Relaxed structures from a DFT study of a vacancy of Si in Si3N4 (P63/m)

They can include metastable forms and reference structures, such as a clean host or a free molecule. Learned potentials proposed many of the starting structures, and made any amorphous part.

A periodic cell (N96Si71, charge -2), relaxed in DD-r2SCAN (24.8% exact exchange):
167
Lattice="0 -13.1054 0 11.3496 -6.5527 0 -3.7832 6.5527 11.5686" pbc="T T T"
Si 11.106 -16.991 0.737
N 8.589 -15.259 0.733
Si 5.374 -14.637 0.718
N 5.165 -12.926 0.7
N 1.333 -11.149 0.715
N 8.916 -11.12 0.721
N 4.82 -8.746 0.713
Si 1.611 -8.071 0.746
Si 9.161 -8.065 0.722
N 1.414 -6.354 0.729
N 9.003 -6.352 0.708
N 5.161 -4.538 0.715
Si 3.588 -3.89 0.725
N 1.049 -2.184 0.695
N 3.785 -2.179 0.72
Si 2.419 -1.148 0.71
Si 9.971 -14.222 0.754
Si 7.326 -10.427 0.757
N 0.003 -8.72 0.77
N 7.581 -8.736 0.753
Si 6.202 -7.657 0.772
Si 5.085 -11.999 2.144
N 3.722 -10.962 2.127
N 6.419 -10.92 2.141
N 10.078 -8.464 2.131
N 6.249 -6.704 2.065
N 10.3 -17.509 2.178
Si 7.786 -15.773 2.18
N 6.214 -15.045 2.168
N 2.356 -13.322 2.163
N 9.912 -13.237 2.198
Si 2.151 -11.606 2.166
Si 9.749 -11.493 2.168
Si 4.061 -9.261 2.17
N 2.481 -8.505 2.195
Si 8.88 -5.454 2.181
Si 1.389 -5.402 2.17
Si 5.991 -5.111 2.175
N 0.022 -4.362 2.15
N 2.777 -4.385 2.17
N 7.572 -4.353 2.188
Si 0.262 -2.661 2.15
N 8.594 -15.245 3.616
Si 5.371 -14.629 3.614
Si 9.976 -14.215 3.618
N 5.129 -12.917 3.614
N 1.327 -11.152 3.615
N 8.977 -10.838 3.615
Si -0.253 -10.44 3.616
Si 6.528 -10 3.615
N 8.184 -9.562 3.616
N 5.016 -9.08 3.618
N 0.002 -8.719 3.619
Si 9.25 -8.161 3.617
Si 1.608 -8.069 3.617
N 8.945 -6.452 3.618
N 1.402 -6.349 3.615
N 5.169 -4.574 3.618
Si 3.608 -3.909 3.617
N 1.047 -2.19 3.613
N 3.79 -2.191 3.613
Si 2.423 -1.159 3.612
N 2.482 -8.504 5.039
N -1.437 -6.684 5.039
N 7.573 -4.352 5.05
Si 5.085 -11.999 5.085
Si 2.151 -11.607 5.065
N 3.722 -10.962 5.103
N 6.419 -10.92 5.089
Si 4.063 -9.262 5.067
Si 8.881 -5.454 5.056
Si 1.388 -5.402 5.06
Si 5.992 -5.11 5.062
Si -1.601 -4.941 5.062
N 0.021 -4.363 5.077
N 2.778 -4.387 5.064
Si 0.261 -2.662 5.076
Si 7.786 -2.667 5.052
N -1.272 -1.912 5.102
N 6.215 -1.94 5.06
N 2.356 -0.217 5.059
N -1.049 2.15 5.055
N 6.25 -6.703 5.174
N 8.591 -15.256 6.499
N 5.167 -12.926 6.528
N 1.335 -11.149 6.515
N 8.912 -11.121 6.509
Si -0.241 -10.439 6.495
Si 7.322 -10.424 6.473
N 0.004 -8.719 6.469
N 4.821 -8.746 6.525
N 7.58 -8.735 6.481
Si 1.613 -8.071 6.488
Si 9.16 -8.064 6.512
Si -1.376 -7.669 6.483
Si 6.201 -7.656 6.467
N 1.411 -6.355 6.501
N 9.004 -6.351 6.53
N 5.163 -4.537 6.522
Si 3.589 -3.892 6.51
N 1.048 -2.188 6.53
N 3.785 -2.181 6.503
Si 5.374 -1.532 6.508
Si 2.418 -1.15 6.511
N 6.552 -10.94 7.948
N 2.422 -8.519 7.947
N -1.405 -6.748 7.943
Si 1.377 -5.405 7.946
Si 5.981 -5.06 7.938
Si -1.597 -5.031 7.947
N -0.006 -4.377 7.945
Si 7.784 -2.668 7.941
N 2.376 -0.205 7.947
Si 5.156 -11.958 7.958
N 3.778 -10.928 7.964
Si 4.01 -9.219 7.954
N 6.156 -6.77 7.996
N 2.769 -4.389 7.956
N 7.57 -4.372 7.955
Si 0.213 -2.669 7.96
N -1.363 -1.968 7.967
N 6.211 -1.958 7.955
Si -2.406 1.149 7.956
Si 2.19 1.512 7.958
N -1.024 2.189 7.959
Si 7.348 -10.438 9.394
N 0.004 -8.73 9.392
N 4.8 -8.73 9.414
N 7.569 -8.733 9.416
Si 1.593 -8.066 9.393
Si -1.373 -7.698 9.388
Si 6.187 -7.7 9.416
N 1.404 -6.349 9.391
N -2.424 -4.592 9.397
N 5.155 -4.592 9.401
Si 3.579 -3.897 9.405
N 1.017 -2.182 9.398
N 3.787 -2.188 9.393
Si -2.196 -1.514 9.409
Si 5.371 -1.514 9.398
Si 2.406 -1.153 9.397
N -2.366 0.205 9.408
N 5.196 0.204 9.402
N 1.367 1.962 9.403
Si -0.205 2.664 9.402
N -2.763 4.386 9.389
N 6.54 -10.918 10.842
N 2.426 -8.51 10.838
N -1.406 -6.753 10.835
Si 1.374 -5.404 10.839
Si -1.593 -5.035 10.845
Si 5.973 -5.035 10.848
N -0.006 -4.375 10.834
N 2.772 -4.394 10.85
N 7.565 -4.374 10.849
Si 7.783 -2.667 10.834
N 6.208 -1.965 10.838
N 2.37 -0.219 10.813
N -1.016 2.172 10.846
Si 5.156 -11.958 10.851
N 3.782 -10.928 10.855
Si 4 -9.225 10.857
N 6.163 -6.751 10.868
Si 0.224 -2.665 10.855
N -1.364 -1.969 10.857
Si -2.404 1.148 10.851
Si 2.194 1.491 10.867

A periodic cell (N96Si71, net moment 2 μB), relaxed in r2SCAN:
167
Lattice="0 -13.173 0 11.4081 -6.5865 0 -3.8027 6.5865 11.6245" pbc="T T T"
N 8.635 -15.342 0.739
Si 5.401 -14.712 0.721
N 5.2 -12.995 0.707
N 1.346 -11.206 0.719
N 8.964 -11.165 0.727
Si -0.234 -10.493 0.735
N 4.835 -8.757 0.727
Si 9.225 -8.103 0.73
Si 6.239 -7.733 0.713
N 1.416 -6.389 0.732
N 8.996 -6.384 0.723
N 5.17 -4.599 0.719
Si 3.584 -3.909 0.723
N 1.062 -2.197 0.697
N 3.809 -2.198 0.724
Si 2.436 -1.153 0.71
Si 10.026 -14.296 0.763
Si 7.366 -10.491 0.771
N 0.003 -8.768 0.773
N 7.621 -8.769 0.796
Si 1.617 -8.112 0.75
N 3.749 -11.018 2.142
N 10.147 -8.487 2.144
N 6.226 -6.737 2.088
N 10.371 -17.611 2.192
Si 7.833 -15.844 2.189
N 6.241 -15.151 2.178
N 2.377 -13.391 2.172
N 9.96 -13.306 2.211
Si 5.114 -12.067 2.156
Si 2.168 -11.668 2.174
Si 9.802 -11.554 2.18
N 6.451 -10.977 2.153
Si 4.075 -9.316 2.192
N 2.498 -8.547 2.207
Si 8.966 -5.471 2.194
Si 1.386 -5.436 2.18
Si 6.027 -5.041 2.172
N 0.021 -4.383 2.16
N 2.787 -4.416 2.179
N 7.624 -4.387 2.199
Si 0.276 -2.676 2.16
N 8.644 -15.333 3.633
Si 5.399 -14.708 3.632
Si 10.033 -14.286 3.638
N 5.17 -12.991 3.633
N 1.345 -11.21 3.632
N 9.024 -10.899 3.634
Si -0.231 -10.489 3.633
Si 6.566 -10.063 3.633
N 8.226 -9.605 3.632
N 5.053 -9.108 3.638
N 0.005 -8.764 3.636
Si 9.311 -8.217 3.634
Si 1.62 -8.109 3.636
N 8.919 -6.497 3.638
N 1.406 -6.384 3.633
N 5.185 -4.598 3.624
Si 3.595 -3.918 3.631
N 1.063 -2.206 3.63
N 3.811 -2.205 3.631
Si 2.438 -1.161 3.627
Si 5.114 -12.067 5.11
Si 2.169 -11.669 5.089
N 3.749 -11.019 5.127
N 6.452 -10.978 5.112
Si 4.078 -9.314 5.089
N 2.5 -8.545 5.066
N -1.448 -6.719 5.066
Si 8.968 -5.469 5.079
Si 1.386 -5.438 5.087
Si -1.607 -4.967 5.089
Si 6.028 -5.034 5.081
N 0.021 -4.384 5.103
N 2.789 -4.419 5.085
N 7.625 -4.385 5.064
Si 0.274 -2.678 5.1
Si 7.836 -2.67 5.079
N 6.241 -1.98 5.086
N -1.263 -1.903 5.123
N 2.378 -0.219 5.083
N -1.037 2.153 5.074
N 6.126 -6.718 5.235
N 8.637 -15.341 6.531
N 1.347 -11.207 6.543
N 8.962 -11.163 6.542
Si -0.232 -10.492 6.53
Si 7.363 -10.488 6.495
N 0.005 -8.767 6.498
N 7.615 -8.761 6.457
Si 1.62 -8.113 6.521
Si 9.223 -8.099 6.536
Si -1.38 -7.708 6.516
N 1.416 -6.389 6.536
N 9.008 -6.382 6.548
N 5.174 -4.606 6.544
Si 3.582 -3.914 6.543
N 3.811 -2.203 6.537
Si 5.403 -1.54 6.543
Si 2.436 -1.158 6.54
N 5.203 -12.996 6.559
N 4.835 -8.777 6.562
Si 6.226 -7.738 6.575
N 1.06 -2.201 6.562
Si 5.187 -12.017 7.994
N 3.8 -10.982 8.002
N 6.587 -10.986 7.981
Si 4.016 -9.267 8.007
N 2.43 -8.562 7.989
N -1.416 -6.781 7.98
N 6.194 -6.806 8.046
Si 1.379 -5.436 7.99
Si -1.605 -5.056 7.988
Si 6.014 -5.084 7.997
N -0.007 -4.396 7.988
N 2.782 -4.416 7.999
N 7.602 -4.393 7.983
Si 0.215 -2.682 7.996
Si 7.824 -2.677 7.983
N -1.372 -1.971 7.998
N 6.238 -1.978 7.995
N 2.398 -0.205 7.982
Si -2.425 1.157 7.995
Si 2.204 1.519 7.989
N -1.032 2.19 7.989
Si 7.389 -10.498 9.44
N 0 -8.778 9.434
Si 1.594 -8.107 9.441
Si -1.381 -7.735 9.433
N 1.413 -6.381 9.443
N -2.434 -4.614 9.445
N 5.177 -4.618 9.448
N 1.02 -2.182 9.444
Si 5.4 -1.519 9.445
Si 2.422 -1.16 9.428
N -2.391 0.205 9.448
N 5.222 0.207 9.447
N 1.369 1.967 9.443
Si -0.213 2.676 9.442
N -2.778 4.41 9.434
N 4.822 -8.771 9.464
N 7.605 -8.782 9.451
Si 6.219 -7.745 9.483
Si 3.593 -3.916 9.455
N 3.808 -2.198 9.452
Si -2.21 -1.519 9.452
Si 5.176 -12.015 10.899
N 3.794 -10.981 10.912
N 6.572 -10.985 10.899
Si 4.016 -9.266 10.912
N 2.432 -8.564 10.893
N -1.406 -6.785 10.887
N 6.192 -6.784 10.928
Si 1.384 -5.43 10.896
Si -1.596 -5.061 10.898
Si 6.004 -5.058 10.905
N 0 -4.387 10.899
N 2.786 -4.404 10.911
N 7.602 -4.394 10.898
Si 0.215 -2.67 10.901
Si 7.827 -2.68 10.887
N -1.374 -1.974 10.907
N 6.242 -1.967 10.896
N 2.395 -0.217 10.863
Si -2.423 1.151 10.902
Si 2.204 1.505 10.897
N -1.023 2.175 10.894

A periodic cell (N96Si71, charge -1, net moment 1 μB), relaxed in r2SCAN:
167
Lattice="0 -13.173 0 11.4081 -6.5865 0 -3.8027 6.5865 11.6245" pbc="T T T"
Si 11.164 -17.081 0.74
N 8.634 -15.335 0.737
Si 5.401 -14.712 0.721
N 5.19 -12.993 0.703
N 1.341 -11.205 0.72
N 8.961 -11.172 0.723
N 4.845 -8.786 0.723
Si 1.619 -8.113 0.75
Si 9.208 -8.105 0.728
N 1.418 -6.388 0.731
N 9.04 -6.384 0.714
N 5.186 -4.561 0.713
Si 3.602 -3.909 0.723
N 1.056 -2.195 0.697
N 3.804 -2.191 0.724
Si 2.432 -1.152 0.713
Si 10.024 -14.295 0.76
Si 7.362 -10.479 0.762
N 0.002 -8.767 0.771
N 7.616 -8.776 0.778
Si 6.229 -7.695 0.794
N 3.745 -11.017 2.145
N 6.454 -10.984 2.15
N 10.138 -8.497 2.142
N 6.258 -6.732 2.111
N 10.354 -17.607 2.192
Si 7.827 -15.847 2.188
N 6.247 -15.124 2.177
N 2.369 -13.388 2.174
N 9.963 -13.304 2.208
Si 5.111 -12.065 2.153
Si 2.165 -11.665 2.176
Si 9.801 -11.552 2.176
Si 4.082 -9.309 2.184
N 2.496 -8.548 2.207
Si 8.925 -5.479 2.19
Si 1.392 -5.432 2.178
Si 6.019 -5.117 2.171
N 0.022 -4.383 2.159
N 2.791 -4.412 2.177
N 7.609 -4.372 2.2
Si 0.268 -2.674 2.159
N 8.643 -15.324 3.633
Si 5.398 -14.706 3.628
Si 10.031 -14.284 3.635
N 5.161 -12.988 3.633
N 1.338 -11.21 3.634
N 9.025 -10.899 3.633
Si -0.242 -10.489 3.628
Si 6.565 -10.066 3.627
N 8.225 -9.607 3.636
N 5.052 -9.122 3.643
N 0.004 -8.762 3.636
Si 9.307 -8.21 3.631
Si 1.619 -8.109 3.634
N 8.955 -6.49 3.648
N 1.408 -6.383 3.632
N 5.196 -4.559 3.62
Si 3.608 -3.915 3.626
N 1.057 -2.203 3.631
N 3.806 -2.197 3.631
Si 2.433 -1.159 3.629
Si 5.111 -12.068 5.108
Si 2.163 -11.67 5.091
N 3.743 -11.023 5.131
N 6.452 -10.984 5.11
Si 4.077 -9.319 5.089
N 2.5 -8.546 5.065
N -1.446 -6.717 5.066
Si 8.971 -5.469 5.077
Si 1.391 -5.435 5.083
Si -1.606 -4.965 5.087
Si 6.022 -5.025 5.058
N 0.023 -4.385 5.103
N 2.792 -4.416 5.082
N 7.627 -4.384 5.067
Si 0.271 -2.677 5.101
Si 7.836 -2.67 5.074
N 6.244 -1.971 5.085
N -1.268 -1.912 5.124
N 2.371 -0.22 5.088
N -1.038 2.163 5.079
N 6.062 -6.697 5.253
N 7.608 -8.759 6.449
N 8.638 -15.338 6.53
N 1.345 -11.208 6.548
N 8.96 -11.162 6.54
Si -0.231 -10.488 6.531
Si 7.36 -10.486 6.491
N 0.006 -8.763 6.5
Si 1.623 -8.112 6.52
Si 9.219 -8.099 6.534
Si -1.38 -7.706 6.515
N 1.419 -6.388 6.533
N 5.184 -4.594 6.541
Si 3.587 -3.916 6.539
N 3.811 -2.203 6.535
Si 5.404 -1.54 6.541
Si 2.435 -1.159 6.548
N 5.2 -12.996 6.559
N 4.836 -8.798 6.567
Si 6.212 -7.739 6.561
N 9.018 -6.381 6.551
N 1.058 -2.202 6.564
Si 5.187 -12.02 7.996
N 3.798 -10.989 8.005
N 6.586 -10.986 7.978
Si 4.016 -9.276 8.008
N 2.432 -8.562 7.988
N -1.417 -6.78 7.98
N 6.187 -6.805 8.036
Si 1.379 -5.435 7.987
Si -1.606 -5.054 7.987
Si 6.017 -5.082 7.99
N -0.007 -4.397 7.984
N 2.784 -4.418 7.994
N 7.606 -4.393 7.985
Si 0.215 -2.681 8
Si 7.825 -2.677 7.982
N -1.375 -1.973 7.997
N 6.239 -1.979 7.993
N 2.393 -0.21 7.992
Si -2.42 1.158 7.995
Si 2.202 1.513 7.997
N -1.03 2.195 7.993
Si 7.388 -10.494 9.439
N 0.001 -8.777 9.435
N 7.606 -8.778 9.444
Si 1.597 -8.107 9.441
Si -1.381 -7.736 9.434
N 1.409 -6.382 9.438
N -2.437 -4.613 9.443
N 5.179 -4.618 9.443
N 1.019 -2.188 9.446
N 3.806 -2.199 9.445
Si 5.398 -1.522 9.446
N -2.385 0.206 9.449
N 5.23 0.205 9.446
N 1.372 1.969 9.446
Si -0.208 2.676 9.446
N -2.779 4.411 9.433
N 4.822 -8.773 9.462
Si 6.217 -7.744 9.475
Si 3.593 -3.915 9.453
Si -2.207 -1.519 9.454
Si 2.418 -1.157 9.454
Si 5.183 -12.018 10.902
N 3.801 -10.983 10.907
N 6.573 -10.975 10.893
Si 4.017 -9.27 10.913
N 2.437 -8.555 10.891
N -1.414 -6.786 10.887
N 6.194 -6.783 10.921
Si 1.38 -5.431 10.893
Si -1.601 -5.06 10.898
Si 6.004 -5.057 10.903
N -0.006 -4.394 10.891
N 2.785 -4.414 10.903
N 7.603 -4.395 10.896
Si 0.224 -2.676 10.911
Si 7.822 -2.678 10.887
N -1.373 -1.977 10.907
N 6.238 -1.975 10.893
N 2.385 -0.218 10.883
Si -2.419 1.154 10.903
Si 2.206 1.501 10.913
N -1.022 2.179 10.896

A periodic cell (N96Si71, charge -2), relaxed in r2SCAN:
167
Lattice="0 -13.173 0 11.4081 -6.5865 0 -3.8027 6.5865 11.6245" pbc="T T T"
Si 11.163 -17.079 0.741
N 8.633 -15.337 0.737
Si 5.402 -14.712 0.722
N 5.193 -12.993 0.703
N 1.339 -11.207 0.719
N 8.962 -11.177 0.724
N 4.845 -8.79 0.717
Si 1.619 -8.113 0.75
Si 9.209 -8.106 0.726
N 1.422 -6.387 0.733
N 9.049 -6.385 0.711
N 5.187 -4.562 0.718
Si 3.607 -3.911 0.728
N 1.055 -2.195 0.698
N 3.805 -2.19 0.724
Si 2.432 -1.154 0.713
Si 10.022 -14.296 0.757
Si 7.364 -10.48 0.761
N 0.003 -8.765 0.773
N 7.619 -8.781 0.758
Si 6.233 -7.695 0.777
N 3.741 -11.018 2.137
N 10.132 -8.506 2.141
N 6.282 -6.741 2.08
N 10.353 -17.6 2.188
Si 7.826 -15.855 2.19
N 6.247 -15.123 2.178
N 2.368 -13.391 2.174
N 9.963 -13.305 2.208
Si 5.112 -12.06 2.154
Si 2.162 -11.666 2.176
Si 9.801 -11.553 2.177
N 6.452 -10.977 2.151
Si 4.081 -9.309 2.18
N 2.494 -8.548 2.206
Si 8.926 -5.481 2.191
Si 1.397 -5.43 2.181
Si 6.022 -5.139 2.185
N 0.023 -4.385 2.16
N 2.792 -4.409 2.18
N 7.61 -4.376 2.198
Si 0.264 -2.674 2.161
N 8.638 -15.323 3.634
Si 5.399 -14.704 3.631
Si 10.027 -14.288 3.635
N 5.157 -12.984 3.632
N 1.333 -11.21 3.632
N 9.023 -10.899 3.633
Si -0.254 -10.494 3.634
Si 6.561 -10.05 3.633
N 8.223 -9.605 3.634
N 5.041 -9.124 3.635
N 0.002 -8.764 3.636
Si 9.299 -8.202 3.634
Si 1.616 -8.11 3.635
N 8.993 -6.484 3.636
N 1.411 -6.382 3.633
N 5.195 -4.6 3.636
Si 3.628 -3.93 3.635
N 1.053 -2.201 3.631
N 3.809 -2.203 3.63
Si 2.435 -1.165 3.629
Si 5.111 -12.061 5.11
Si 2.162 -11.667 5.089
N 3.741 -11.019 5.128
N 6.452 -10.977 5.114
Si 4.083 -9.309 5.092
N 2.495 -8.547 5.064
N -1.444 -6.719 5.064
Si 8.927 -5.481 5.081
Si 1.396 -5.43 5.085
Si 6.022 -5.138 5.087
Si -1.608 -4.967 5.088
N 0.022 -4.386 5.102
N 2.793 -4.411 5.088
N 7.611 -4.375 5.074
Si 0.263 -2.675 5.101
Si 7.826 -2.681 5.076
N 6.247 -1.95 5.084
N -1.277 -1.92 5.127
N 2.367 -0.218 5.083
N -1.055 2.16 5.08
N 6.282 -6.74 5.194
N 8.635 -15.334 6.531
N 1.341 -11.206 6.546
N 8.958 -11.178 6.541
Si -0.242 -10.493 6.526
Si 7.36 -10.477 6.504
N 0.004 -8.764 6.501
N 7.619 -8.779 6.512
Si 1.621 -8.113 6.52
Si 9.208 -8.105 6.543
Si -1.383 -7.709 6.514
Si 6.233 -7.694 6.497
N 1.419 -6.388 6.533
Si 3.607 -3.913 6.542
N 3.805 -2.193 6.534
Si 5.401 -1.54 6.54
Si 2.431 -1.156 6.543
N 5.195 -12.993 6.559
N 4.845 -8.789 6.556
N 9.051 -6.384 6.561
N 5.189 -4.562 6.554
N 1.053 -2.199 6.562
Si 5.183 -12.019 7.997
N 3.797 -10.984 8.003
N 6.585 -10.997 7.986
Si 4.03 -9.267 7.993
N 2.435 -8.562 7.986
N -1.413 -6.782 7.982
N 6.188 -6.805 8.034
Si 1.384 -5.433 7.985
Si -1.606 -5.057 7.986
Si 6.011 -5.086 7.977
N -0.006 -4.399 7.983
N 2.783 -4.413 7.995
N 7.609 -4.395 7.993
Si 0.215 -2.683 7.998
Si 7.824 -2.681 7.98
N -1.369 -1.977 8.005
N 6.244 -1.967 7.993
N 2.388 -0.205 7.986
Si -2.419 1.155 7.994
Si 2.202 1.52 7.996
N -1.03 2.2 7.997
Si 7.386 -10.491 9.44
N 0.004 -8.775 9.437
Si 1.601 -8.107 9.439
Si -1.38 -7.738 9.434
N 1.412 -6.383 9.437
N -2.437 -4.616 9.443
N 5.181 -4.616 9.446
N 1.022 -2.193 9.444
N 3.807 -2.199 9.439
Si 5.399 -1.522 9.444
Si 2.419 -1.158 9.443
N 5.224 0.205 9.447
N 1.374 1.972 9.448
Si -0.206 2.677 9.447
N -2.777 4.41 9.434
N 4.824 -8.774 9.46
N 7.608 -8.778 9.461
Si 6.218 -7.739 9.461
Si 3.597 -3.917 9.451
Si -2.207 -1.521 9.455
N -2.378 0.205 9.453
Si 5.183 -12.019 10.903
N 3.801 -10.985 10.907
N 6.573 -10.975 10.895
Si 4.02 -9.272 10.91
N 2.439 -8.554 10.891
N -1.414 -6.787 10.888
N 6.194 -6.786 10.921
Si 1.382 -5.432 10.892
Si -1.602 -5.061 10.897
Si 6.003 -5.061 10.9
N -0.006 -4.397 10.887
N 2.786 -4.417 10.903
N 7.604 -4.396 10.901
Si 0.225 -2.678 10.907
Si 7.823 -2.68 10.886
N -1.371 -1.979 10.909
N 6.241 -1.974 10.89
N 2.382 -0.22 10.866
Si -2.416 1.154 10.904
Si 2.205 1.499 10.919
N -1.021 2.182 10.898
